Relaxed crystal structures

K2SnMo2O8 (R3m), relaxed in HSE06:
{"group": "R3m", "cell": {"a": 5.994, "c": 21.258}, "sites": [["Sn", "3a", 0, 0, 0.025], ["K", "3a", 0, 0, 0.2044], ["K", "3a", 0, 0, 0.8158], ["Mo", "3a", 0, 0, 0.4038], ["Mo", "3a", 0, 0, 0.604], ["O", "3a", 0, 0, 0.3243], ["O", "3a", 0, 0, 0.6872], ["O", "9b", 0.1686, 0.8314, 0.0945], ["O", "9b", 0.8248, 0.1752, 0.9085]]}

K2SnMo2O8 (P1), relaxed in HSE06:
{"group": "P1", "cell": {"a": 5.91, "b": 6.035, "c": 7.876, "alpha": 111.55, "beta": 89.86, "gamma": 117.34}, "sites": [["Sn", "1a", 0.996, 0.043, 0.064], ["K", "1a", 0.1747, 0.3572, 0.6397], ["K", "1a", 0.7612, 0.5515, 0.4278], ["Mo", "1a", 0.3826, 0.7755, 0.2413], ["Mo", "1a", 0.5742, 0.15, 0.8191], ["O", "1a", 0.326, 0.7305, 1.0139], ["O", "1a", 0.283, 0.4465, 0.2535], ["O", "1a", 0.7178, 0.9981, 0.3263], ["O", "1a", 0.2131, -0.0682, 0.3659], ["O", "1a", 0.7938, 0.2603, 0.0275], ["O", "1a", 0.7143, 0.3865, 0.7239], ["O", "1a", 0.5471, 0.8451, 0.6622], ["O", "1a", 0.2641, 0.1184, 0.8553]]}

K4Mo2O7(O2) (P1), relaxed in HSE06:
{"group": "P1", "cell": {"a": 6.928, "b": 7.027, "c": 7.704, "alpha": 114.27, "beta": 113.13, "gamma": 53.55}, "sites": [["K", "1a", 0.512, 0.512, 0.228], ["K", "1a", 0.5206, 0.4731, 0.7613], ["K", "1a", 0.8287, 0.8637, 0.2463], ["K", "1a", 0.2027, 0.122, 0.7469], ["Mo", "1a", 0.1844, 0.1824, 0.2221], ["Mo", "1a", 0.8478, 0.8112, 0.7685], ["O", "1a", -0.0022, 0.2394, 0.3984], ["O", "1a", 0.1692, 0.9817, 0.3273], ["O", "1a", 0.3691, 0.3035, 0.3713], ["O", "1a", 0.9394, 0.3813, 0.0781], ["O", "1a", 0.3676, 0.9228, 0.0617], ["O", "1a", 0.6511, 0.6977, 0.628], ["O", "1a", 0.1168, 0.591, 0.8866], ["O", "1a", 0.686, 0.073, 0.9401], ["O", "1a", 0.9213, 0.8945, 0.6271]]}
